Relaxed structures from a DFT study of interstitial H near the interface of amorphous HfO2 on amorphous InGaZnO4

They can include metastable forms and reference structures, such as a clean host or a free molecule. Learned potentials proposed many of the starting structures, and made any amorphous part.

A periodic cell (Ga20HHf40In20O160Zn20, charge -1), relaxed in r2SCAN:
261
Lattice="11 0 0 0 11 0 0 0 26.3517" pbc="T T T"
O 7.849 1.058 0.05
O 6.04 8.441 0.114
In 1.715 9.324 0.214
O 5.202 0.121 0.474
O 4.373 5.733 0.465
Ga 0.883 4.403 0.7
O 3.432 8.293 0.69
In 9.536 2.211 0.798
O 10.385 5.662 0.918
Zn 5.249 2.055 0.988
O 0.204 8.007 1.11
Zn 6.985 7.546 1.592
O 7.628 9.803 1.552
O 7.189 5.473 1.705
In 1.887 1.074 1.821
In 4.845 9.592 1.817
O 0.734 10.338 1.839
In 9.699 9.603 1.857
O 0.817 2.905 1.98
O 1.844 5.412 1.994
Zn 7.282 0.637 2.054
O 3.663 2.186 2.163
In 3.635 6.633 2.225
Ga 8.999 5.555 2.255
O 8.788 7.498 2.326
O 6.615 2.454 2.375
Ga 0.64 6.81 2.464
O 9.268 0.924 2.616
O 9.243 3.708 2.637
Zn 6.168 4.249 2.846
O 5.365 7.776 2.798
O 3.204 10.486 2.813
Zn 2.922 3.792 2.881
O 1.97 7.869 3.138
O 5.846 10.895 3.389
O 4.5 4.881 3.466
Ga 1.619 9.668 3.559
Zn 4.224 0.981 3.687
O 10.469 5.974 3.662
Zn 8.15 2.497 3.809
In 0.108 3.878 3.775
O 10.325 9.341 3.928
O 1.237 0.651 4.087
O 7.68 6.017 4.546
In 9.133 7.644 4.525
In 10.203 0.427 4.574
O 1.992 4.016 4.592
In 5.803 7.204 4.76
Ga 6.845 10.407 4.821
O 3.681 6.825 4.935
O 7.296 8.681 4.998
O 6.809 3.272 5.057
O 8.184 0.69 5.221
O 10.21 2.666 5.189
O 3.756 1.764 5.386
O 2.077 9.462 5.426
In 3.661 4.804 5.543
Ga 7.28 4.826 5.891
In 2.035 0.649 6.075
Zn 5.454 2.173 6.057
Ga 3 8.024 6.099
O 5.981 0.105 6.316
O 5.648 5.612 6.318
O 9.925 7.547 6.483
O 10.972 10.77 6.49
O 4.761 8.474 6.701
Zn 0.4 8.828 6.757
Ga 10.647 3.079 6.932
Ga 7.754 0.985 7.072
O 0.087 4.79 7.426
O 8.351 4.907 7.397
O 1.833 7.451 7.386
Ga 4.888 10.149 7.453
O 1.015 1.948 7.594
O 3.293 4.501 7.574
Ga 9.771 6.119 7.584
O 6.478 2.244 7.713
Zn 5.561 6.972 7.725
O 3.154 10.737 7.695
O 9.208 2.181 7.757
Zn 1.76 5.628 8.079
O 8.47 10.605 8.067
In 10.413 0.408 8.433
O 7.207 7.275 8.679
O 0.603 9.541 8.833
In 7.812 3.464 8.923
O 5.757 10.401 9.028
Zn 2.042 2.287 9.146
Ga 2.389 9.997 9.235
Ga 4.219 4.527 9.253
O 4.524 6.438 9.255
O 10.266 6.687 9.328
In 7.571 9.196 9.256
Zn 5.527 1.38 9.433
O 3.955 2.667 9.533
O 6.114 4.47 9.998
O 3.644 8.898 9.99
O 2.409 5.395 10.097
Ga 10.907 8.342 10.075
O 2.16 0.464 10.269
O 7.198 1.947 10.291
O 10.111 0.921 10.406
In 6.345 6.588 10.549
Ga 3.163 7.133 10.534
O 9.04 3.962 10.578
O 9.28 9.039 10.609
Ga 9.645 5.688 10.772
O 1.36 2.759 10.922
O 1.4 7.887 11.074
O 6.495 8.768 11.084
Ga 4.923 9.826 11.1
O 5.068 0.653 11.289
In 8.338 0.628 11.376
Zn 0.668 0.573 11.55
In 3.401 1.827 11.552
Ga 1.72 4.408 11.627
O 8.197 6.431 11.609
Zn 6.789 3.311 11.711
O 0.012 5.213 11.896
O 4.553 6.733 11.87
O 3.518 3.905 12.115
In 9.9 3.212 12.433
In 8.6 8.429 12.564
O 0.29 9.917 12.561
O 4.233 9.389 12.774
O 7.977 2.146 12.895
Ga 4.486 5.208 12.871
Ga 1.061 8.291 12.966
O 8.109 10.48 13.047
O 6.209 4.514 13.124
O 10.819 1.53 13.164
O 2.669 0.973 13.294
O 10.396 7.454 13.377
O 1.196 3.892 13.543
O 2.011 6.656 13.452
Zn 5.518 8.227 13.488
Zn 7.781 5.763 13.705
O 7.218 7.591 13.829
O 9.397 4.575 13.974
Zn 10.334 10.712 13.974
Hf 0.227 5.676 14.133
Zn 3.3 10.29 14.162
Hf 1.469 2.098 14.432
Hf 7.505 0.947 14.653
O 4.27 5.492 14.697
O 1.853 8.823 14.737
O 5.728 2.249 15.035
Hf 2.985 7.081 15.271
O 4.694 8.186 15.314
Hf 5.682 4.219 15.395
O 9.071 10.905 15.417
O 0.739 0.306 15.516
O 7.355 5.178 15.667
O 6.16 10.804 15.704
O 8.498 2.34 15.759
O 2.934 2.638 15.771
O 1.647 5.572 15.834
O 0.137 2.832 15.858
O 10.207 5.977 15.915
O 3.439 10.722 16.044
Hf 9.185 4.248 16.222
Hf 4.565 1.276 16.47
Hf 10.119 1.186 16.64
Hf 1.246 9.653 16.691
Hf 5.818 9.036 16.768
O 7.49 8.037 16.916
O 2.364 7.769 17.115
O 10.777 8.202 17.126
O 5.373 4.241 17.321
Hf 1.768 3.341 17.395
Hf 0.589 6.358 17.465
O 10.856 4.271 17.684
O 10.451 10.536 17.813
O 5.065 7.361 17.893
O 5.842 1.437 18.002
O 8.286 4.595 17.986
Hf 9.01 8.729 18.136
O 3.466 2.289 18.203
Hf 6.723 6.073 18.162
O 1.034 1.77 18.3
O 9.329 1.953 18.338
O 2.244 10.11 18.288
O 5.083 9.874 18.525
O 2.088 5.121 18.555
O 7.931 10.364 18.567
Hf 3.53 8.435 18.993
Hf 5.173 3.172 19.154
O 8.079 7.155 19.202
O 10.546 6.085 19.333
Hf 9.78 3.764 19.369
Hf 2.594 0.753 19.519
Hf 6.279 0.234 19.747
Hf 9.644 0.384 19.658
O 5.841 5.23 19.706
O 1.639 7.73 19.664
O 9.949 8.887 19.974
O 6.819 2.461 20.121
O 4.544 1.233 20.298
Hf 1.349 5.746 20.382
O 0.522 0.119 20.531
O 8.621 4.752 20.645
O 2.995 9.892 20.567
O 0.455 3.979 20.67
O 4.235 7.564 20.661
O 9.756 2.142 20.781
O 4.176 3.812 20.832
O 8.071 0.171 20.918
Hf 9.217 6.712 20.946
Hf 0.78 9.101 21.006
O 2.278 1.961 21.051
O 5.928 9.96 21.485
Hf 4.613 5.729 21.623
Hf 7.311 3.564 21.722
O 0.138 7.018 21.744
Hf 0.488 2.183 21.832
O 7.843 7.879 21.837
O 2.499 5.924 22.005
O 6.461 5.278 22.299
Hf 4.136 9.245 22.257
Hf 3.909 2.347 22.373
Hf 7.88 9.818 22.412
O 10.042 9.579 22.549
O 2.048 8.69 22.577
O 3.858 0.262 22.87
O 5.994 2.418 22.88
O 8.932 5.803 22.918
H 2.076 2.765 23.066
O 5.055 7.417 23.1
O 4.112 4.341 23.245
O 8.449 3.044 23.266
O 0.67 0.774 23.393
O 0.045 3.344 23.473
Hf 1.494 6.983 23.472
Hf 7.214 6.787 23.572
O 8.521 0.163 24.002
O 7.267 8.792 24.135
Hf 9.611 4.446 24.342
Hf 10.408 10.473 24.346
O 6.11 0.29 24.54
O 3.922 9.249 24.5
Hf 7.2 2.043 24.587
O 3.517 2.164 24.591
O 0.051 6.04 24.608
O 2.917 6.387 24.722
Hf 1.239 2.212 24.85
Hf 4.118 0.226 24.906
O 5.874 5.858 24.895
O 0.586 8.641 24.865
Hf 4.057 4.341 25.199
O 8.422 6.388 25.343
Hf 4.549 7.429 25.329
O 8.291 3.572 25.701
O 10.809 0.924 25.824
O 5.688 3.147 25.78
Hf 7.278 10.055 25.797
O 10.786 3.435 25.902
O 2.243 3.794 25.941
Hf 10.124 7.303 25.869
O 9.308 9.307 25.92
O 2.373 0.341 26.116
Zn 6.927 4.897 26.236

A periodic cell (Ga20HHf40In20O160Zn20, charge -1), relaxed in r2SCAN:
261
Lattice="11 0 0 0 11 0 0 0 26.3517" pbc="T T T"
O 7.85 1.051 0.074
O 6.035 8.405 0.121
In 1.715 9.319 0.225
O 5.168 0.095 0.479
O 4.371 5.711 0.453
Ga 0.874 4.348 0.726
O 3.421 8.267 0.688
In 9.506 2.182 0.881
O 10.384 5.618 0.916
Zn 5.23 2.033 1
O 0.2 7.981 1.123
O 7.617 9.782 1.549
Zn 6.974 7.514 1.603
O 7.175 5.437 1.704
In 4.83 9.569 1.823
In 1.878 1.051 1.904
In 9.691 9.583 1.857
O 0.741 10.304 1.853
O 0.768 2.861 2.004
O 1.84 5.376 2
Zn 7.258 0.608 2.069
O 3.655 2.161 2.202
Ga 8.988 5.526 2.25
In 3.632 6.606 2.222
O 8.781 7.469 2.316
O 6.616 2.436 2.365
Ga 0.638 6.777 2.467
O 9.252 0.874 2.643
O 9.22 3.676 2.65
O 5.356 7.756 2.799
O 3.197 10.454 2.841
Zn 2.936 3.776 2.908
Zn 6.177 4.222 2.904
O 1.967 7.831 3.143
O 5.839 10.871 3.399
O 4.495 4.883 3.477
Ga 1.606 9.624 3.575
Zn 4.226 0.949 3.716
O 10.454 5.946 3.657
Zn 8.137 2.466 3.849
In 0.098 3.862 3.797
O 10.324 9.315 3.927
O 1.222 0.64 4.094
O 7.664 6.008 4.542
In 9.124 7.624 4.524
In 10.19 0.4 4.59
O 1.986 4.009 4.601
In 5.789 7.206 4.771
Ga 6.836 10.401 4.84
O 6.769 3.288 5.037
O 3.671 6.83 4.95
O 7.294 8.675 4.994
O 8.166 0.702 5.223
O 10.186 2.655 5.199
O 3.738 1.752 5.394
O 2.063 9.45 5.434
In 3.642 4.818 5.564
Ga 7.264 4.827 5.898
In 2.02 0.64 6.086
Zn 5.427 2.179 6.074
Ga 2.996 8.025 6.123
O 5.966 0.112 6.319
O 5.638 5.617 6.328
O 9.917 7.538 6.477
O 10.961 10.759 6.49
O 4.761 8.481 6.705
Zn 0.39 8.816 6.778
Ga 10.628 3.079 6.944
Ga 7.737 0.996 7.084
O 0.074 4.791 7.425
O 8.34 4.909 7.396
O 1.823 7.449 7.398
Ga 4.879 10.155 7.465
O 1 1.946 7.588
O 3.275 4.509 7.585
Ga 9.759 6.122 7.594
O 6.468 2.264 7.708
Zn 5.561 6.979 7.737
O 3.141 10.731 7.696
O 9.189 2.186 7.764
O 8.458 10.598 8.042
Zn 1.739 5.632 8.109
In 10.397 0.404 8.43
O 7.204 7.284 8.688
O 0.596 9.549 8.829
In 7.796 3.483 8.938
O 5.758 10.427 9.028
Zn 2.035 2.306 9.136
Ga 4.203 4.549 9.271
O 4.511 6.457 9.256
O 10.267 6.699 9.326
In 7.562 9.21 9.263
Ga 2.378 10.011 9.251
Zn 5.511 1.397 9.442
O 3.95 2.684 9.528
O 6.1 4.492 10.008
O 3.644 8.922 10
O 2.398 5.414 10.099
Ga 10.903 8.363 10.087
O 2.145 0.489 10.26
O 7.176 1.977 10.301
O 10.088 0.934 10.384
Ga 3.153 7.154 10.543
O 9.037 3.986 10.575
In 6.331 6.61 10.565
O 9.266 9.041 10.595
Ga 9.635 5.713 10.775
O 1.369 2.79 10.908
O 1.401 7.908 11.068
O 6.484 8.788 11.086
Ga 4.916 9.847 11.117
O 5.047 0.675 11.292
In 8.332 0.673 11.386
Zn 0.649 0.614 11.537
In 3.386 1.863 11.549
Ga 1.707 4.432 11.637
O 8.187 6.451 11.615
Zn 6.747 3.335 11.729
O 0 5.242 11.904
O 4.543 6.762 11.869
O 3.518 3.945 12.11
In 9.864 3.264 12.455
O 0.25 9.925 12.495
In 8.604 8.447 12.559
O 4.243 9.426 12.801
O 7.938 2.175 12.915
Ga 4.463 5.253 12.893
Ga 1.057 8.336 12.973
O 8.095 10.499 13.032
O 10.791 1.572 13.113
O 6.187 4.545 13.142
O 2.648 1.018 13.287
O 2.017 6.712 13.438
O 10.396 7.489 13.392
O 1.198 3.929 13.547
Zn 5.538 8.29 13.526
Zn 7.757 5.792 13.735
O 7.226 7.626 13.841
Zn 10.262 10.72 13.915
O 9.385 4.626 13.989
Hf 0.24 5.727 14.148
Zn 3.253 10.336 14.146
Hf 1.437 2.127 14.436
Hf 7.455 0.977 14.674
O 4.274 5.563 14.714
O 1.863 8.885 14.737
O 5.678 2.277 15.072
O 0.621 0.269 15.324
Hf 2.997 7.184 15.273
Hf 5.65 4.25 15.417
O 4.734 8.254 15.353
O 8.989 10.899 15.406
O 7.34 5.184 15.688
O 6.08 10.844 15.739
O 8.449 2.347 15.781
O 2.918 2.67 15.787
O 0.042 2.876 15.78
O 1.66 5.699 15.803
O 10.221 5.988 15.949
O 3.301 10.778 16.056
Hf 9.205 4.248 16.203
Hf 4.52 1.284 16.502
Hf 10.115 1.165 16.588
Hf 1.334 9.874 16.737
Hf 5.885 9.044 16.807
O 7.564 8.059 16.9
O 2.442 7.861 17.146
O 10.873 8.257 17.149
O 5.369 4.258 17.349
Hf 1.699 3.172 17.459
Hf 0.657 6.401 17.456
O 1.124 1.277 17.591
O 10.904 4.247 17.684
O 10.356 10.52 17.818
O 5.134 7.395 17.917
O 5.814 1.462 18.041
O 8.318 4.601 17.981
Hf 9.081 8.752 18.11
Hf 6.753 6.089 18.18
O 9.463 1.992 18.339
O 3.436 2.253 18.254
O 2.322 10.156 18.415
O 5.101 9.893 18.546
O 2.092 5.159 18.585
O 7.908 10.374 18.599
Hf 3.543 8.475 19.005
Hf 5.17 3.205 19.161
O 8.109 7.183 19.199
Hf 9.806 3.841 19.348
O 10.569 6.096 19.316
H 1.31 2.606 19.371
Hf 9.584 0.412 19.647
Hf 2.463 0.874 19.614
O 5.816 5.27 19.714
O 1.653 7.759 19.704
Hf 6.255 0.231 19.757
O 9.971 8.899 19.992
O 6.802 2.498 20.159
O 4.498 1.26 20.356
Hf 1.381 5.756 20.376
O 0.483 0.216 20.492
O 8.578 4.825 20.57
O 4.253 7.587 20.68
O 2.939 9.925 20.664
O 9.64 2.229 20.786
O 4.117 3.82 20.799
O 0.321 4.129 20.884
Hf 9.257 6.734 20.913
O 8.051 0.194 20.954
Hf 0.817 9.129 21.019
O 2.251 1.923 21.461
O 5.95 9.912 21.455
Hf 4.658 5.709 21.599
Hf 7.513 3.523 21.727
O 0.155 7.064 21.761
Hf 0.362 2.272 21.866
O 7.873 7.835 21.866
O 2.542 5.933 22.002
Hf 4.09 2.309 22.318
O 6.498 5.191 22.304
Hf 4.145 9.22 22.259
Hf 7.863 9.784 22.406
O 2.053 8.691 22.631
O 10.033 9.591 22.559
O 4.03 0.213 22.858
O 6.142 2.405 22.878
O 8.958 5.683 22.896
O 5.07 7.381 23.114
O 4.133 4.274 23.221
O 8.68 2.918 23.275
Hf 1.51 6.956 23.449
O 0.568 0.824 23.45
O 0.387 3.396 23.549
Hf 7.234 6.72 23.565
O 8.485 0.126 24.032
O 7.245 8.758 24.134
O 3.241 2.107 24.31
Hf 9.677 4.426 24.351
Hf 10.374 10.426 24.365
O 3.926 9.26 24.536
O 6.101 0.3 24.578
Hf 7.281 1.995 24.582
O 0.081 6.024 24.623
O 2.934 6.333 24.717
Hf 4.104 0.236 24.878
O 5.877 5.829 24.897
O 0.578 8.637 24.888
Hf 1.179 2.066 25.004
Hf 3.994 4.345 25.183
O 8.461 6.343 25.301
Hf 4.561 7.41 25.323
O 8.237 3.591 25.643
O 5.562 3.059 25.728
Hf 7.252 10.024 25.799
O 10.767 0.82 25.926
O 10.737 3.361 25.944
Hf 10.134 7.28 25.878
O 9.28 9.26 25.921
O 2.255 3.683 26.022
O 2.358 0.382 26.123
Zn 6.865 4.847 26.247

A periodic cell (Ga20HHf40In20O160Zn20, charge +1), relaxed in r2SCAN:
261
Lattice="11 0 0 0 11 0 0 0 26.3517" pbc="T T T"
O 7.957 1.094 0.055
O 6.066 8.404 0.115
In 1.726 9.324 0.262
O 4.35 5.739 0.438
O 5.218 0.089 0.48
Ga 0.827 4.331 0.715
O 3.448 8.289 0.669
O 10.345 5.582 0.85
Zn 5.233 2.035 1.031
In 9.657 2.068 0.979
O 0.203 7.957 1.138
O 7.645 9.806 1.523
Zn 6.959 7.449 1.586
O 7.177 5.395 1.677
In 4.861 9.567 1.837
In 1.904 1.033 1.936
In 9.693 9.537 1.89
O 0.743 10.298 1.861
O 0.708 2.803 1.965
O 1.816 5.345 1.992
Zn 7.278 0.612 2.074
O 3.655 2.156 2.227
Ga 8.99 5.497 2.223
In 3.632 6.603 2.222
O 8.767 7.448 2.296
O 6.627 2.412 2.39
Ga 0.656 6.77 2.492
O 9.274 0.811 2.682
O 9.228 3.649 2.657
O 5.362 7.741 2.789
O 3.21 10.44 2.843
Zn 2.964 3.786 2.908
Zn 6.207 4.204 2.95
O 1.996 7.826 3.126
O 5.852 10.853 3.405
O 4.51 4.891 3.471
O 10.449 5.928 3.631
Ga 1.621 9.614 3.595
Zn 4.242 0.93 3.738
In 0.101 3.843 3.8
Zn 8.153 2.451 3.887
O 10.342 9.271 3.942
O 1.227 0.616 4.107
O 7.651 5.985 4.526
In 9.114 7.591 4.525
In 10.196 0.362 4.624
O 1.991 3.998 4.584
In 5.779 7.195 4.77
Ga 6.839 10.383 4.856
O 6.758 3.285 5.034
O 3.661 6.82 4.959
O 7.293 8.654 4.992
O 8.167 0.688 5.237
O 10.19 2.636 5.203
O 3.734 1.739 5.403
O 2.064 9.432 5.447
In 3.642 4.808 5.567
Ga 7.258 4.82 5.901
In 2.021 0.627 6.106
Zn 5.42 2.17 6.081
Ga 2.994 8.01 6.144
O 5.968 0.093 6.335
O 5.631 5.608 6.329
O 9.916 7.519 6.475
O 10.962 10.743 6.514
O 4.758 8.469 6.715
Zn 0.383 8.801 6.786
Ga 10.626 3.062 6.951
Ga 7.731 0.982 7.096
O 0.072 4.775 7.429
O 8.336 4.898 7.394
O 1.818 7.441 7.421
Ga 4.873 10.14 7.479
O 0.992 1.93 7.614
O 3.27 4.49 7.587
Ga 9.759 6.105 7.592
O 6.46 2.256 7.706
Zn 5.551 6.965 7.739
O 3.138 10.723 7.715
O 9.185 2.172 7.77
Zn 1.735 5.615 8.105
O 8.454 10.598 8.074
In 10.392 0.403 8.458
O 7.196 7.264 8.691
O 0.586 9.549 8.845
In 7.793 3.474 8.927
O 5.745 10.41 9.05
Zn 2.022 2.276 9.168
Ga 4.194 4.527 9.268
O 4.503 6.436 9.262
O 10.253 6.688 9.33
In 7.557 9.187 9.26
Ga 2.37 9.995 9.263
Zn 5.495 1.387 9.439
O 3.931 2.667 9.552
O 6.09 4.471 10.014
O 3.641 8.901 9.998
O 2.39 5.393 10.109
Ga 10.89 8.344 10.078
O 2.154 0.467 10.293
O 7.167 1.962 10.277
O 10.077 0.946 10.426
Ga 3.146 7.139 10.539
O 9.035 3.973 10.565
In 6.321 6.588 10.556
O 9.265 9.044 10.61
Ga 9.631 5.698 10.775
O 1.332 2.748 10.952
O 1.39 7.908 11.07
O 6.485 8.769 11.096
Ga 4.914 9.836 11.104
O 5.069 0.663 11.317
In 8.286 0.635 11.355
Zn 0.644 0.625 11.559
In 3.394 1.828 11.573
Ga 1.701 4.404 11.632
O 8.175 6.424 11.618
Zn 6.723 3.318 11.702
O 0.001 5.217 11.902
O 4.536 6.744 11.881
O 3.495 3.911 12.128
In 9.851 3.217 12.415
In 8.562 8.438 12.549
O 0.292 9.966 12.564
O 4.216 9.406 12.783
O 7.916 2.16 12.882
Ga 4.45 5.223 12.883
Ga 1.053 8.338 12.954
O 8.078 10.499 13.034
O 6.168 4.512 13.141
O 10.777 1.57 13.208
O 2.659 1.016 13.336
O 10.386 7.49 13.339
O 2.009 6.709 13.447
Zn 5.502 8.234 13.475
O 1.195 3.929 13.585
Zn 7.743 5.774 13.67
O 7.2 7.608 13.838
Zn 10.252 10.723 13.934
O 9.387 4.597 13.96
Hf 0.22 5.729 14.1
Zn 3.282 10.323 14.154
Hf 1.438 2.134 14.448
Hf 7.422 0.978 14.62
O 4.245 5.521 14.713
O 1.838 8.864 14.748
O 5.656 2.263 15.078
Hf 2.979 7.139 15.265
O 4.702 8.216 15.324
Hf 5.653 4.242 15.398
O 8.969 10.892 15.39
O 0.675 0.323 15.512
O 7.332 5.199 15.634
O 8.441 2.371 15.698
O 6.094 10.848 15.744
O 2.891 2.625 15.845
O 1.644 5.656 15.829
O 0.117 2.805 15.928
O 10.19 6.037 15.879
O 3.364 10.729 16.064
Hf 9.166 4.294 16.151
Hf 4.521 1.271 16.526
Hf 10.008 1.177 16.553
Hf 1.294 9.742 16.688
Hf 5.814 9.058 16.769
O 7.489 8.065 16.929
O 2.383 7.865 17.142
O 10.782 8.284 17.114
O 5.383 4.296 17.346
Hf 0.576 6.431 17.414
Hf 1.751 3.374 17.453
O 10.869 4.367 17.622
O 10.466 10.63 17.821
O 8.288 4.651 17.924
O 5.064 7.424 17.925
O 5.834 1.495 18.069
Hf 9.019 8.781 18.124
Hf 6.709 6.125 18.167
O 9.311 2.002 18.275
O 3.442 2.281 18.271
O 2.24 10.299 18.338
O 5.082 9.941 18.538
O 2.084 5.154 18.561
O 7.937 10.429 18.562
O 1.005 2.018 18.661
Hf 3.527 8.512 19.014
Hf 5.181 3.233 19.164
Hf 9.8 3.814 19.248
O 8.089 7.22 19.202
O 10.565 6.161 19.293
Hf 9.644 0.445 19.62
Hf 2.507 0.824 19.644
O 5.767 5.313 19.709
O 1.646 7.807 19.702
Hf 6.284 0.263 19.752
O 9.968 8.991 19.961
O 6.784 2.56 20.223
O 4.505 1.287 20.404
Hf 1.35 5.812 20.36
O 8.583 4.818 20.461
O 0.507 0.247 20.628
O 2.957 9.959 20.627
O 9.59 2.265 20.72
O 0.375 4.061 20.741
O 4.241 7.625 20.667
O 4.053 3.824 20.79
O 8.095 0.184 20.925
Hf 9.242 6.697 20.885
H 2.487 3.067 20.99
Hf 0.766 9.161 21.057
O 2.204 2.205 21.386
O 5.977 9.93 21.454
Hf 4.659 5.733 21.593
Hf 7.628 3.572 21.745
O 0.134 7.043 21.746
O 7.922 7.824 21.875
Hf 0.171 2.308 21.954
O 2.528 5.928 21.974
O 6.502 5.194 22.265
Hf 4.173 9.23 22.258
Hf 4.264 2.318 22.392
Hf 7.896 9.772 22.385
O 2.072 8.701 22.608
O 10.101 9.565 22.557
O 8.923 5.548 22.807
O 4.037 0.259 22.853
O 6.252 2.443 22.911
O 5.08 7.381 23.072
O 8.93 2.8 23.177
O 4.179 4.279 23.215
O 0.599 0.857 23.425
Hf 1.529 6.966 23.442
O 0.476 3.464 23.55
Hf 7.23 6.709 23.559
O 8.545 0.109 23.997
O 7.229 8.777 24.106
O 3.293 2.13 24.308
Hf 9.701 4.454 24.343
Hf 10.43 10.4 24.376
Hf 7.465 1.932 24.538
O 3.994 9.284 24.494
O 6.149 0.344 24.587
O 0.095 6.041 24.593
O 2.95 6.355 24.688
Hf 4.15 0.246 24.906
O 5.884 5.864 24.899
O 0.624 8.639 24.896
Hf 1.221 2.068 25.001
Hf 3.968 4.363 25.191
O 8.509 6.397 25.197
Hf 4.578 7.428 25.327
O 8.128 3.689 25.395
O 5.494 3.125 25.819
Hf 7.275 10.016 25.797
O 10.851 0.765 25.909
O 10.683 3.301 25.921
Hf 10.153 7.288 25.867
O 9.304 9.259 25.887
O 2.218 3.7 26.008
O 2.413 0.393 26.128
Zn 6.754 4.753 26.264
